Relaxed structures: amorphous SiO2/HfO2 with an oxide layer of 50% B and 50% Be

Each slab has the added oxide between SiO2 below and HfO2 above. Learned potentials melted, quenched and relaxed it. DFT then relaxed only its middle, for up to 12 steps.

A slab (B4Be4Hf24O106Si24), relaxed in r2SCAN:
162
Lattice="10.5 0 0 0 10.5 0 0 0 28" pbc="T T F"
O 0.076 7.246 5.062
O 2.615 6.814 5.237
O 3.907 4.44 5.642
O 7.717 6.801 5.591
O 5.443 2.107 5.728
O 1.752 9.341 5.703
O 6.523 4.466 5.779
Si 1.427 7.761 5.813
O 3.986 0.092 5.888
O 5.176 6.732 5.88
Si 9.23 7.217 5.991
Si 3.738 6.014 6.07
O 6.92 10.473 6.074
Si 5.208 3.607 6.205
O 9.103 8.836 6.176
Si 6.545 5.991 6.347
Si 5.449 0.635 6.408
Si 2.524 10.424 6.635
Si 8.323 10.082 6.844
O 1.488 1.186 6.861
O 9.348 0.839 7.046
O 9.539 5.99 7.035
O 10.342 3.313 7.075
O 1.266 7.563 7.43
Si 0.108 1.765 7.556
O 3.376 6.123 7.655
O 5.057 3.62 7.822
Si 10.142 4.735 7.855
O 5.37 0.556 8.027
O 6.45 5.825 7.997
O 2.964 9.984 8.154
O 7.96 9.428 8.271
Si 2.001 6.512 8.426
O 1.083 5.178 8.466
Si 5.653 4.68 8.885
Si 4.172 0.146 9.033
O 9.152 4.622 9.144
O 0.172 1.766 9.165
O 3.632 1.518 9.729
Si 8.599 9.111 9.705
O 6.568 3.682 9.833
O 4.559 5.254 9.888
O 2.247 7.057 9.925
O 10.089 9.098 9.996
O 4.637 9.682 10.212
Si 0.154 2.105 10.749
Si 9.481 4.795 10.728
O 7.376 8.833 10.686
O 0.163 3.711 11.011
Si 3.084 1.917 11.181
O 9.749 6.335 11.15
O 1.538 1.576 11.4
Si 6.886 3.57 11.429
Si 4.306 4.816 11.432
O 9.416 1.377 11.463
O 3.385 3.465 11.472
Si 2.512 7.17 11.526
O 8.254 4.348 11.66
Si 4.215 9.65 11.773
O 2.943 8.692 11.922
O 3.715 6.189 11.995
O 7.034 2.099 12.104
O 3.797 0.756 12.219
O 5.675 4.362 12.161
Si 7.087 8.897 12.305
O 1.332 6.671 12.476
O 5.503 9.206 12.581
Si 8.331 1.239 12.681
Si 10.224 6.812 12.655
O 7.864 10.204 12.831
O 7.436 7.486 12.93
O 10.124 8.313 13.327
Be 3.438 1.038 13.798
O 9.508 5.903 13.788
O 8.939 1.664 14.102
O 3.082 2.478 14.13
O 4.239 4.997 14.298
Be 4.225 3.51 14.405
O 1.486 4.54 14.394
Be 1.705 3.08 14.628
O 3.478 10.283 14.612
Hf 7.72 6.507 14.651
O 5.587 6.978 14.748
B 10.013 8.088 14.699
B 4.426 6.212 14.769
O 7.247 4.526 14.949
O 8.829 8.009 15.342
O 5.351 3.003 15.386
O 0.685 7.741 15.43
O 3.476 6.852 15.576
B 6.394 3.888 15.721
Hf 1.595 5.885 15.675
O 0.831 2.431 15.781
B 3.463 10.425 15.935
Hf 9.493 1.367 16.005
O 10.397 10.196 16.273
O 3.724 1.098 16.594
Hf 5.18 7.965 16.578
O 6.151 9.59 16.782
O 7.762 1.392 16.935
O 0.134 4.979 16.895
O 6.917 6.779 16.879
O 3.171 9.381 16.851
O 2.903 4.513 16.988
O 6.291 4.106 17.108
Hf 0.821 8.822 17.335
Hf 4.469 2.975 17.373
Hf 1.08 3.18 17.643
O 1.762 6.967 17.813
O 10.18 1.892 18.162
O 9.845 7.852 18.172
Hf 6.756 0.306 18.252
O 4.781 6.95 18.276
O 2.682 2.314 18.418
Hf 6.548 5.628 18.424
O 5.31 1.718 18.547
Hf 3.348 0.336 18.578
Hf 3.157 5.796 18.614
Hf 10.187 6.01 18.579
O 4.79 4.494 19.026
O 8.429 5.065 18.964
O 1.529 9.905 18.957
O 1.343 4.699 19.138
O 4.927 9.777 19.118
O 8.543 10.313 19.103
Be 9.724 0.813 19.191
O 3.173 0.656 20.72
O 6.679 0.651 20.718
O 10.182 0.656 20.721
O 3.168 5.904 20.703
O 6.679 5.898 20.7
O 10.185 5.903 20.702
O 3.18 3.375 20.914
O 6.68 3.369 20.904
O 10.181 3.374 20.913
O 3.179 8.628 20.904
O 6.681 8.624 20.897
O 10.183 8.628 20.904
Hf 1.43 4.491 21.192
Hf 4.931 4.486 21.187
Hf 8.43 4.485 21.187
Hf 1.431 9.747 21.201
Hf 4.931 9.741 21.196
Hf 8.432 9.741 21.197
Hf 3.18 1.905 22.307
Hf 6.68 1.902 22.304
Hf 10.18 1.904 22.308
Hf 6.681 7.15 22.283
Hf 3.179 7.153 22.289
Hf 10.182 7.151 22.288
O 1.429 0.609 22.683
O 4.931 0.606 22.674
O 8.43 0.604 22.676
O 8.427 3.049 22.725
O 1.43 3.053 22.727
O 4.934 3.051 22.726
O 1.429 5.859 22.667
O 4.929 5.857 22.654
O 8.432 5.854 22.655
O 1.431 8.301 22.72
O 4.933 8.297 22.715
O 8.429 8.294 22.713

A slab (B4Be4Hf24O106Si24), relaxed in r2SCAN:
162
Lattice="10.5 0 0 0 10.5 0 0 0 28" pbc="T T F"
O 1.272 0.677 5.243
O 3.287 2.171 5.21
O 3.533 9.895 5.154
O 3.229 7.18 5.504
O 9.991 2.781 5.597
O 2.45 4.68 5.721
Si 2.821 0.724 5.757
O 9.232 0.253 5.946
O 5.011 3.895 5.898
Si 0.002 1.269 6.004
O 7.404 2.807 6.054
Si 3.462 3.5 6.117
Si 3.416 8.642 6.185
Si 2.376 6.126 6.415
Si 8.826 3.444 6.525
O 8.62 5.064 6.624
O 0.836 6.633 6.577
Si 6.089 3.212 6.901
O 1.993 8.897 6.981
O 4.726 8.61 7.118
O 7.237 9.408 7.072
Si 8.752 9.887 7.246
O 6.768 6.92 7.318
O 3.221 0.674 7.363
O 9.786 8.64 7.418
Si 0.744 7.982 7.507
O 0.48 1.343 7.564
O 5.498 1.942 7.723
O 3.233 3.182 7.716
Si 7.53 5.58 7.74
Si 6.188 8.374 7.736
O 3.021 6.167 7.93
O 6.457 4.384 7.953
O 9.069 2.975 8.067
Si 3.953 1.817 8.265
O 8.807 0.345 8.565
Si 9.789 1.639 8.624
O 1.19 7.6 9.052
O 8.235 5.934 9.184
O 6.129 8.697 9.307
Si 2.571 6.769 9.374
O 3.816 1.288 9.74
O 3.804 7.652 9.95
O 10.075 1.837 10.191
O 2.282 5.669 10.529
Si 5.313 7.922 10.467
Si 7.757 6.182 10.714
O 6.187 6.592 10.739
Si 3.8 1.238 11.336
O 7.784 4.799 11.525
O 8.684 7.286 11.525
O 7.7 1.273 11.58
Si 9.323 1.573 11.611
O 5.203 1.845 11.808
O 2.595 2.198 11.757
O 5.323 8.782 11.818
O 0.209 6.177 11.984
O 3.553 10.315 12.043
Si 1.787 5.791 12.075
B 9.878 7.215 12.195
O 9.953 0.315 12.322
O 9.395 2.999 12.409
Si 6.539 1.641 12.643
B 4.375 9.37 12.617
Si 8.176 3.973 12.825
O 1.81 4.391 12.852
O 2.671 6.839 12.919
O 10.253 8.182 13.141
Si 2.334 2.91 13.163
Be 9.938 9.73 13.264
O 6.911 3.07 13.355
O 6.273 0.558 13.827
O 1.087 2.093 13.842
O 4.256 8.991 13.904
O 3.676 2.977 14.082
O 8.507 4.975 14.067
O 5.202 5.85 14.465
Be 0.589 8.415 14.509
Hf 3.722 7.204 14.572
O 10.289 9.786 14.821
B 0.52 2.636 14.942
O 9.686 2.923 15.106
Hf 4.542 4.24 15.311
Si 6.431 0.2 15.403
Si 9.278 4.486 15.396
O 1.796 8.137 15.384
O 2.973 5.45 15.484
O 6.924 9.17 15.61
O 0.06 5.397 15.66
O 1.366 3.045 15.92
O 7.541 1.308 15.955
B 10.057 10.349 16.037
O 5.216 0.441 16.441
O 0.349 0.764 16.668
O 8.352 4.418 16.762
Hf 1.588 4.987 16.822
O 4.061 7.601 16.793
O 5.844 3.815 16.928
O 9.093 9.881 16.89
O 3.307 3.57 17.159
O 9.059 7.027 17.171
O 2.894 0.111 17.326
Hf 7.608 8.471 17.32
Hf 2.354 8.653 17.277
Hf 7.479 2.558 17.39
Hf 1.926 1.93 17.591
Be 8.185 5.749 17.718
O 6.753 6.566 17.933
O 1.487 6.719 17.903
O 0.822 3.887 18.324
Hf 4.73 0.186 18.377
O 0.752 9.055 18.472
O 6.06 9.096 18.456
O 6.019 1.896 18.623
Hf 4.676 3.544 18.591
Hf 4.95 7.229 18.579
Hf 9.986 0.224 18.665
Hf 10.252 7.303 18.723
O 8.714 1.883 18.881
O 4.023 5.445 19.041
O 0.919 1.429 19.132
O 3.527 1.904 19.077
O 9.104 5.328 19.103
O 3.59 8.815 19.066
O 8.783 8.848 19.139
Be 10.152 4.074 19.233
O 4.77 0.142 20.746
O 4.771 3.639 20.746
O 4.772 7.141 20.742
O 10.021 0.132 20.76
O 10.023 3.634 20.763
O 10.023 7.136 20.763
O 2.243 0.136 20.941
O 2.245 3.639 20.944
O 2.242 7.139 20.94
O 7.495 0.145 20.953
O 7.497 3.642 20.951
O 7.499 7.144 20.952
Hf 3.362 1.888 21.227
Hf 8.613 1.892 21.247
Hf 3.361 5.391 21.227
Hf 8.614 5.392 21.247
Hf 3.361 8.889 21.225
Hf 8.613 8.894 21.245
Hf 0.781 0.134 22.34
Hf 6.022 0.144 22.335
Hf 0.782 3.635 22.342
Hf 6.023 3.643 22.334
Hf 0.781 7.136 22.342
Hf 6.023 7.143 22.331
O 4.732 1.895 22.703
O 9.991 1.885 22.715
O 4.73 5.396 22.701
O 9.986 5.384 22.72
O 4.731 8.893 22.699
O 9.986 8.892 22.719
O 1.932 1.885 22.759
O 7.173 1.895 22.769
O 1.929 5.39 22.759
O 7.171 5.394 22.764
O 1.93 8.883 22.759
O 7.17 8.895 22.765

A slab (B4Be4Hf24O106Si24), relaxed in r2SCAN:
162
Lattice="10.5 0 0 0 10.5 0 0 0 28" pbc="T T F"
O 6.418 1.572 5.245
O 4.098 6.416 5.246
O 6.151 4.342 5.271
O 1.29 6.825 5.291
O 8.534 3.008 5.418
O 9.166 7.465 5.391
O 7.341 9.453 5.552
O 0.769 2.7 5.817
Si 6.956 3.012 5.815
O 6.619 6.899 5.822
O 4.811 10.078 5.81
O 10.021 4.987 5.88
Si 5.498 5.743 5.879
Si 6.309 0.128 6.005
Si 10.364 6.546 6.021
Si 2.75 7.057 5.985
Si 7.791 7.989 6.105
Si 9.867 3.431 6.226
O 2.774 8.665 6.216
O 2.642 0.963 6.275
Si 3.431 10.082 6.639
Si 2.055 2.389 6.773
O 3.116 3.634 6.794
O 6.863 2.955 7.448
O 5.06 5.32 7.385
O 2.64 6.227 7.379
O 6.517 0.387 7.59
O 10.346 6.828 7.632
Si 3.524 4.917 7.738
O 8.091 8.083 7.713
O 9.66 3.035 7.8
O 3.594 10.123 8.245
O 1.585 2.335 8.332
Si 6.589 1.735 8.475
Si 9.029 7.041 8.552
O 8.13 5.674 8.726
O 5.154 2.265 9.045
Si 0.248 3.011 9.026
O 3.6 4.471 9.29
O 0.316 4.529 9.633
O 7.573 1.397 9.705
Si 3.715 9.68 9.811
Si 4.803 3.582 9.928
O 4.857 8.525 9.85
O 9.735 7.083 10.022
O 6.164 4.424 10.138
Si 7.361 5.475 10.149
O 10.403 2.037 10.256
O 6.814 6.923 10.593
O 2.391 9.186 10.645
O 4.223 0.433 10.675
Si 10.071 5.576 10.665
Si 6.032 8.278 10.949
O 7.08 9.525 10.909
Si 7.458 0.585 11.12
O 8.586 4.98 11.113
O 4.321 3.011 11.355
Si 10.326 1.446 11.747
Si 4.667 1.488 11.8
O 8.878 0.731 11.881
O 6.285 1.295 11.994
O 0.446 5.779 11.968
O 1.073 0.478 12.064
Si 1.724 9.489 12.122
O 5.337 8.086 12.392
O 0.526 8.482 12.5
O 10.436 2.659 12.836
O 3.894 1.219 13.156
O 2.762 9.222 13.386
Hf 0.507 6.888 13.589
O 2.645 6.397 13.99
Hf 4.311 8.102 14.039
O 8.823 7.077 14.139
O 7.894 9.358 14.243
Si 10.268 3.339 14.264
O 0.394 4.839 14.362
Be 6.765 10.299 14.627
O 8.701 3.255 14.702
O 3.734 3.337 14.78
B 8.318 8.256 14.827
O 5.27 9.806 14.764
O 6.609 1.402 14.86
Hf 4.344 1.162 15.039
Hf 2.449 4.768 15.127
O 5.787 6.845 15.05
O 6.34 4.072 15.235
O 0.864 2.704 15.347
Si 7.298 2.754 15.444
Hf 7.556 5.892 15.396
O 0.698 7.373 15.716
O 0.207 10.072 15.707
Be 4.788 3.762 15.951
O 3.573 8.023 16.096
O 8.101 7.88 16.171
B 9.755 0.25 16.336
O 2.964 0.356 16.267
Hf 1.835 9.072 16.349
Be 0.215 6.064 16.444
B 0.728 2.222 16.633
O 3.99 5.095 16.595
O 9.265 5.414 16.555
O 8.484 10.417 16.667
O 4.734 2.3 16.757
O 10.051 1.528 16.891
O 1.414 5.157 16.897
O 7.543 2.706 17.026
Hf 5.062 6.973 17.032
O 6.755 5.738 17.322
O 1.639 2.407 17.577
O 6.057 8.454 17.916
Hf 3.407 1.627 18.115
Hf 8.09 8.842 18.135
Hf 8.363 5.13 18.345
O 1.763 9.177 18.299
Hf 8.358 1.452 18.372
Hf 2.755 5.218 18.43
Be 5.593 9.836 18.473
O 6.877 0.103 18.602
O 4.167 6.609 18.794
O 8.982 6.968 18.812
O 4.236 10.423 18.844
O 9.176 3.356 18.907
O 3.764 3.466 18.897
O 9.409 10.239 18.923
O 1.647 6.934 19.043
B 1.984 8.209 19.228
O 2.742 1.597 20.495
O 7.992 1.597 20.498
O 2.742 5.099 20.495
O 7.992 5.098 20.497
O 2.743 8.597 20.494
O 7.992 8.595 20.497
O 0.019 1.594 20.697
O 5.271 1.596 20.693
O 0.02 5.094 20.695
O 5.271 5.095 20.692
O 0.02 8.594 20.694
O 5.27 8.597 20.691
Hf 4.159 3.347 20.978
Hf 9.408 3.343 20.983
Hf 4.158 6.846 20.977
Hf 9.408 6.843 20.982
Hf 4.159 10.347 20.979
Hf 9.409 10.342 20.982
Hf 1.495 1.593 22.082
Hf 6.744 1.595 22.082
Hf 1.495 5.093 22.082
Hf 6.745 5.095 22.082
Hf 1.496 8.592 22.081
Hf 6.743 8.595 22.081
O 0.35 3.344 22.51
O 2.79 3.346 22.45
O 5.599 3.347 22.506
O 8.04 3.347 22.456
O 0.351 6.843 22.507
O 2.792 6.846 22.453
O 5.6 6.846 22.504
O 8.041 6.846 22.457
O 0.35 10.342 22.507
O 2.792 10.345 22.451
O 5.599 10.346 22.504
O 8.041 10.344 22.455

A slab (B4Be4Hf24O106Si24), relaxed in r2SCAN:
162
Lattice="10.5 0 0 0 10.5 0 0 0 28" pbc="T T F"
O 5.259 4.156 5.328
O 2.559 4.74 5.258
O 4.433 6.752 5.272
O 10.474 4.151 5.595
Si 4.066 5.213 5.706
O 2.59 8.597 5.705
O 5.955 1.586 5.813
O 5.133 9.379 5.768
O 7.864 3.404 6.006
O 10.284 9.016 5.983
Si 4.122 8.143 6.111
Si 6.244 3.152 6.192
Si 1.242 4.993 6.21
O 0.971 6.608 6.241
O 7.634 10.082 6.269
Si 6.064 0.06 6.426
Si 1.165 8.214 6.412
Si 9.262 3.897 6.67
Si 8.955 9.348 6.908
O 3.843 5.244 7.305
O 9.126 5.378 7.312
O 8.441 7.936 7.482
O 5.896 3.523 7.738
O 4.256 7.725 7.709
O 1.379 4.453 7.761
O 5.434 0.229 7.926
O 9.848 2.943 7.885
O 1.408 8.662 7.945
O 6.817 6.023 8.086
O 9.446 10.3 8.122
Si 8.358 6.497 8.162
Si 3.867 6.323 8.499
Si 6.134 4.733 8.799
Si 0.545 3.571 8.859
Si 1.9 8.554 9.432
Si 5.944 0.446 9.486
O 7.508 0.921 9.46
O 1.502 2.363 9.502
O 4.836 5.443 9.495
O 2.729 7.088 9.464
Si 8.93 0.138 9.626
O 9.026 6.58 9.629
O 7.211 4.027 9.779
O 2.259 10.169 9.757
O 10.317 4.32 10.066
O 5.766 9.451 10.104
Si 1.325 0.932 10.326
O 10.2 0.854 10.312
O 0.656 8.344 10.43
O 5.202 1.576 10.465
O 8.583 9.444 10.65
Si 9.592 5.578 10.765
Si 7.368 3.967 11.385
O 4.486 7.523 11.562
Si 5.552 8.739 11.556
Si 4.855 2.574 11.738
O 8.304 5.249 11.703
O 0.255 6.14 11.722
O 3.304 2.896 11.848
O 5.824 3.87 11.861
Si 0.574 7.713 11.908
O 1.665 0.778 11.961
O 8.164 2.748 12.085
O 6.968 8.198 12.141
Si 8.378 9.02 12.2
O 2.819 5.645 12.299
O 4.819 9.873 12.408
O 1.999 8.062 12.606
O 9.745 8.234 12.647
Si 3.353 7.1 12.653
O 0.195 2.849 12.888
Hf 3.442 0.467 13.16
Be 0.916 1.512 13.161
O 5.064 1.85 13.271
Hf 2.264 4.103 13.345
Si 9.143 2.888 13.395
O 8.299 10.09 13.367
O 2.402 2.082 14.19
O 8.921 4.309 14.211
O 3.927 7.221 14.168
O 8.753 1.801 14.489
O 3.901 4.522 14.486
O 0.625 0.769 14.57
O 6.564 4.625 14.605
O 3.334 9.972 14.742
O 1.061 4.729 14.757
B 7.84 4.895 14.893
Hf 5.331 3.083 14.957
Be 4.25 5.954 15.024
Hf 9.327 10.131 15.101
B 1.564 1.563 15.232
O 0.303 8.834 15.536
O 8.301 5.67 15.907
O 8.095 8.507 15.921
Be 8.339 2.078 16.013
Hf 3.835 8.585 16.075
O 6.75 2.299 16.179
Hf 10.283 4.767 16.216
B 0.662 7.761 16.245
O 4.594 6.507 16.42
O 5.76 9.029 16.384
O 1.647 1.959 16.481
Be 8.591 7.098 16.519
O 2.001 7.423 16.503
O 4.286 2.844 16.585
O 8.748 0.646 16.672
O 10.185 6.867 16.695
B 6.908 8.393 16.654
O 9.405 3.076 16.818
O 3.142 9.768 17.498
O 1.257 4.762 17.615
O 7.079 7.393 17.632
Hf 2.62 3.116 17.923
O 6.397 4.415 18.033
Hf 5.948 2.564 18.07
Hf 5.459 6.094 18.213
Hf 9.626 1.536 18.319
O 0.207 10.37 18.283
O 3.698 4.864 18.412
Hf 2.303 6.365 18.365
O 7.712 2.057 18.909
O 0.862 2.413 18.94
O 4.019 7.442 18.894
Hf 1.883 9.804 18.918
O 4.108 2.205 18.961
O 1.075 7.879 18.966
O 2.415 0.918 20.555
O 5.913 0.919 20.555
O 9.417 0.918 20.555
O 2.413 6.169 20.553
O 5.915 6.169 20.553
O 9.416 6.169 20.552
O 2.415 3.444 20.747
O 5.915 3.444 20.749
O 9.412 3.444 20.747
O 2.414 8.696 20.745
O 5.915 8.695 20.748
O 9.414 8.695 20.747
Hf 0.663 2.329 21.037
Hf 4.164 2.329 21.038
Hf 7.663 2.33 21.038
Hf 0.663 7.579 21.035
Hf 4.164 7.58 21.035
Hf 7.664 7.58 21.036
Hf 2.415 4.915 22.136
Hf 5.915 4.916 22.136
Hf 9.414 4.916 22.136
Hf 2.415 10.165 22.137
Hf 5.915 10.166 22.138
Hf 9.416 10.165 22.138
O 0.665 0.96 22.512
O 4.164 0.959 22.513
O 7.664 0.958 22.512
O 0.663 6.21 22.51
O 4.163 6.209 22.51
O 7.666 6.209 22.509
O 0.664 3.768 22.559
O 4.165 3.768 22.562
O 7.664 3.767 22.565
O 0.665 9.017 22.561
O 4.163 9.018 22.561
O 7.665 9.017 22.563

A slab (B4Be4Hf24O106Si24), relaxed in r2SCAN:
162
Lattice="10.5 0 0 0 10.5 0 0 0 28" pbc="T T F"
O 8.712 0.802 5.247
O 3.571 0.845 5.414
O 0.924 1.578 5.361
O 3.072 6.178 5.403
O 9.361 3.34 5.489
O 2.744 3.464 5.502
O 6.132 10.405 5.645
O 8.337 8.736 5.688
Si 9.87 1.815 5.826
O 0.664 5.128 5.81
Si 2.43 1.911 5.931
O 8.807 6.131 5.898
O 4.128 8.732 5.872
Si 7.721 10.218 5.99
Si 2.249 4.91 6.051
Si 9.651 4.77 6.232
Si 4.583 10.281 6.172
Si 3.612 7.319 6.459
Si 8.448 7.494 6.729
O 4.711 6.505 7.337
O 9.931 1.533 7.43
O 7.008 7.413 7.422
O 2.352 7.602 7.468
O 2.51 1.845 7.558
O 7.852 10.403 7.603
O 2.392 4.998 7.676
O 4.439 0.126 7.775
O 9.295 4.494 7.805
O 9.434 7.773 8.007
O 7.606 2.42 8.099
O 6.715 4.896 8.187
Si 6.062 6.389 8.197
Si 8.604 1.15 8.284
Si 2.115 6.365 8.507
Si 3.667 1.329 8.576
Si 7.96 3.932 8.557
O 4.771 2.489 8.952
O 0.607 6.166 9.015
Si 9.903 7.139 9.404
O 3.048 6.411 9.805
O 5.875 6.683 9.788
O 8.878 1.117 9.936
O 2.903 1.127 9.955
O 8.587 3.746 10.068
O 8.699 6.469 10.229
O 10.484 8.217 10.406
Si 4.676 3.083 10.488
O 0.527 2.538 10.637
O 5.86 4.164 10.613
O 0.848 10.467 10.565
Si 9.414 2.556 10.725
O 3.261 3.893 10.743
Si 1.613 1.315 10.88
Si 3.044 5.479 11.139
Si 5.834 5.715 11.117
Si 0.278 9.3 11.516
Be 8.437 0.476 11.582
O 4.843 1.934 11.611
O 1.626 5.72 11.862
O 4.416 5.934 11.894
Si 8.629 6.333 11.882
O 7.1 5.826 12.095
O 7.119 0.192 12.209
O 8.835 2.162 12.187
O 9.525 10.051 12.21
O 9.796 5.266 12.27
O 2.177 1.317 12.405
B 0.626 4.99 12.493
Be 5.894 1.061 12.578
O 1.365 8.785 12.571
O 8.79 7.663 12.733
Be 3.8 1.593 12.812
O 4.648 0.3 13.347
O 0.966 3.978 13.303
O 6.509 2.353 13.597
Si 8.119 2.214 13.736
Hf 8.068 9.273 13.709
Be 1.671 0.963 13.791
O 3.659 2.734 13.908
O 6.197 8.73 13.905
O 3.556 8.363 13.957
Si 1.969 8.653 14.078
Si 4.795 9.421 14.255
O 8.655 0.861 14.487
O 2.005 10.227 14.629
O 8.765 3.291 14.732
Hf 2.113 3.709 14.894
O 1.203 1.716 15.049
O 2.829 5.53 14.994
Hf 5.232 3.295 15.104
O 5.195 5.23 15.089
O 0.936 7.964 15.051
B 4.062 5.895 15.536
O 8.776 8.942 15.471
O 4.795 9.839 15.809
B 1.671 0.49 15.892
Hf 9.725 2.045 16.012
O 0.478 3.722 16.232
O 3.581 3.315 16.409
O 6.304 2.503 16.514
O 0.453 0.067 16.594
O 4.112 6.764 16.575
Hf 10.222 8.405 16.643
O 2.696 0.64 16.822
O 9.235 6.588 16.871
Hf 0.337 5.36 17.365
O 1.301 7.075 17.411
Hf 4.497 10.338 17.645
O 8.793 2.169 17.701
O 6.56 10.434 17.927
O 7.059 4.643 18.213
Hf 6.95 2.703 18.297
Hf 3.148 6.732 18.279
O 7.556 8.231 18.257
O 2.894 9.011 18.259
B 6.577 9.138 18.339
Hf 3.132 3.243 18.41
O 1.982 4.914 18.388
Hf 8.029 6.315 18.469
Hf 1.468 10.37 18.567
O 4.781 1.82 18.732
O 10.424 9.037 18.66
O 1.657 1.857 18.832
O 5.269 8.707 18.763
O 4.37 5.086 18.868
O 9.703 5.198 18.919
O 3.362 3.401 20.46
O 8.617 3.419 20.46
O 3.368 6.89 20.466
O 8.62 6.918 20.458
O 3.361 10.413 20.469
O 8.614 10.408 20.468
O 5.891 3.41 20.648
O 5.893 6.906 20.649
O 0.639 3.412 20.662
O 0.647 6.913 20.658
O 0.64 10.409 20.674
O 5.886 10.411 20.663
Hf 4.77 1.661 20.95
Hf 4.771 5.156 20.944
Hf 10.027 5.165 20.945
Hf 4.779 8.655 20.947
Hf 10.028 1.662 20.952
Hf 10.027 8.659 20.957
Hf 2.111 3.408 22.049
Hf 7.356 3.414 22.04
Hf 7.361 6.91 22.04
Hf 7.358 10.412 22.048
Hf 2.111 6.904 22.051
Hf 2.112 10.408 22.058
O 3.401 1.661 22.426
O 8.647 1.668 22.414
O 3.401 5.147 22.42
O 8.648 5.168 22.411
O 3.403 8.652 22.414
O 8.65 8.661 22.424
O 0.96 1.662 22.482
O 6.208 1.667 22.473
O 0.958 5.162 22.478
O 6.206 5.161 22.469
O 0.962 8.654 22.488
O 6.212 8.657 22.472

A slab (B4Be4Hf24O106Si24), relaxed in r2SCAN:
162
Lattice="10.5 0 0 0 10.5 0 0 0 28" pbc="T T F"
O 4.519 5.859 5.211
O 4.384 8.617 5.313
O 6.736 7.377 5.35
O 4.951 3.143 5.546
O 5.227 0.574 5.748
O 8.844 5.83 5.689
Si 5.155 7.275 5.734
O 8.979 3.137 5.888
O 2.621 10.382 6
O 0.638 4.596 6.145
Si 4.517 4.554 6.202
Si 4.161 9.939 6.22
Si 8.043 7.101 6.285
O 9.036 8.365 6.347
O 8.569 0.456 6.394
Si 9.541 4.578 6.404
O 1.422 2.11 6.455
Si 5.426 1.963 6.563
Si 8.461 1.982 6.909
O 3.075 4.313 6.896
Si 1.598 0.597 7.036
Si 1.624 3.633 7.01
O 6.899 2.22 7.129
Si 9.264 9.726 7.184
O 0.322 10.137 7.228
O 5.689 4.797 7.309
O 5.017 7.252 7.361
O 7.51 6.721 7.783
O 4.508 1.939 7.917
O 4.37 9.854 7.859
O 9.303 4.631 8.038
Si 6.006 6.187 8.082
O 9.339 2.092 8.291
O 2.257 0.732 8.514
O 1.1 3.578 8.562
Si 3.866 0.668 8.7
O 8.564 9.489 8.651
Si 10.008 3.449 8.923
O 5.746 5.995 9.642
Si 8.718 9.973 10.186
O 4.161 0.559 10.283
O 9.859 3.443 10.472
O 10.277 10.242 10.556
O 7.894 0.722 10.816
O 8.218 8.706 11.07
Si 5.378 6.229 11.177
O 3.764 6.222 11.327
O 1.061 5.787 11.49
O 5.892 7.679 11.647
Si 3.463 0.526 11.745
O 1.884 0.759 11.651
O 8.754 5.65 11.832
Be 9.607 3.068 11.864
Si 0.417 0.2 11.961
O 6.127 5.108 12.086
Si 7.116 8.542 12.213
O 7.982 3.195 12.327
Si 2.47 6.054 12.259
Si 10.266 5.506 12.439
O 3.759 9.64 12.543
O 9.968 1.465 12.582
O 4.238 1.689 12.603
Si 7.611 4.771 12.634
Hf 7.744 1.236 12.735
O 6.47 9.977 12.751
O 10.307 3.983 13.008
O 0.407 9.434 12.977
O 2.177 7.485 13.058
O 2.786 4.925 13.334
O 7.828 7.989 13.526
Be 5.069 9.655 13.488
O 10.351 6.677 13.622
Be 3.259 8.539 13.601
B 4.967 1.48 13.719
Be 0.227 2.578 13.821
O 6.203 2.043 13.933
O 1.731 2.494 13.881
Si 0.751 8.164 13.963
O 7.819 5.137 14.204
O 4.793 8.235 14.178
Si 2.436 3.795 14.455
O 4.786 0.368 14.571
O 8.28 0.595 14.661
O 2.24 8.878 14.855
Hf 8.324 6.879 14.993
O 9.963 2.323 15.224
O 3.801 3.432 15.226
O 10.212 8.334 15.251
B 5.187 7.701 15.395
O 1.405 4.549 15.543
B 9.192 1.194 15.668
O 6.37 7.132 15.694
Hf 6.45 0.768 15.808
O 4.195 7.772 16.398
Si 2.826 8.731 16.407
O 9.924 0.279 16.514
O 8.152 1.732 16.701
Hf 0.341 3.489 16.789
O 5.624 2.15 16.902
O 6.392 9.644 16.931
O 1.996 2.342 16.973
O 8.914 4.348 17.013
O 8.878 7.13 16.996
O 5.52 4.672 17.126
O 1.649 7.817 17.079
Hf 3.909 3.29 17.207
O 2.896 10.094 17.239
Hf 10.191 8.793 17.282
Hf 7.146 3.537 17.534
B 7.073 8.975 17.913
O 3.387 5.045 18.159
O 8.334 9.483 18.22
O 0.511 4.969 18.252
Hf 1.961 0.962 18.444
Hf 5.333 6.252 18.414
Hf 9.07 0.922 18.506
Hf 9.148 5.847 18.495
Hf 1.982 6.392 18.541
O 6.662 7.87 18.615
O 0.119 2.238 18.739
O 0.338 10.145 18.704
O 7.222 5.21 18.799
O 3.555 2.183 18.941
O 7.506 2.296 19.019
O 0.053 7.414 18.954
O 3.714 7.43 18.996
O 5.433 1.05 20.61
O 8.927 1.05 20.611
O 1.94 1.052 20.609
O 1.937 6.308 20.584
O 5.43 6.303 20.588
O 8.929 6.305 20.585
O 1.937 3.578 20.794
O 5.432 3.576 20.805
O 8.933 3.575 20.8
O 1.939 8.835 20.782
O 5.442 8.833 20.785
O 8.937 8.833 20.783
Hf 0.185 2.464 21.092
Hf 3.684 2.461 21.096
Hf 7.182 2.462 21.098
Hf 0.188 7.718 21.063
Hf 3.689 7.716 21.064
Hf 7.187 7.715 21.067
Hf 1.936 5.056 22.173
Hf 5.433 5.056 22.18
Hf 8.934 5.056 22.175
Hf 1.94 10.294 22.187
Hf 5.44 10.294 22.189
Hf 8.937 10.294 22.188
O 0.184 6.348 22.534
O 3.682 6.348 22.542
O 7.182 6.349 22.543
O 0.186 1.089 22.562
O 3.686 1.088 22.571
O 7.182 1.09 22.572
O 0.187 3.909 22.609
O 3.681 3.906 22.617
O 7.185 3.909 22.615
O 0.189 9.146 22.601
O 3.69 9.144 22.601
O 7.191 9.145 22.606
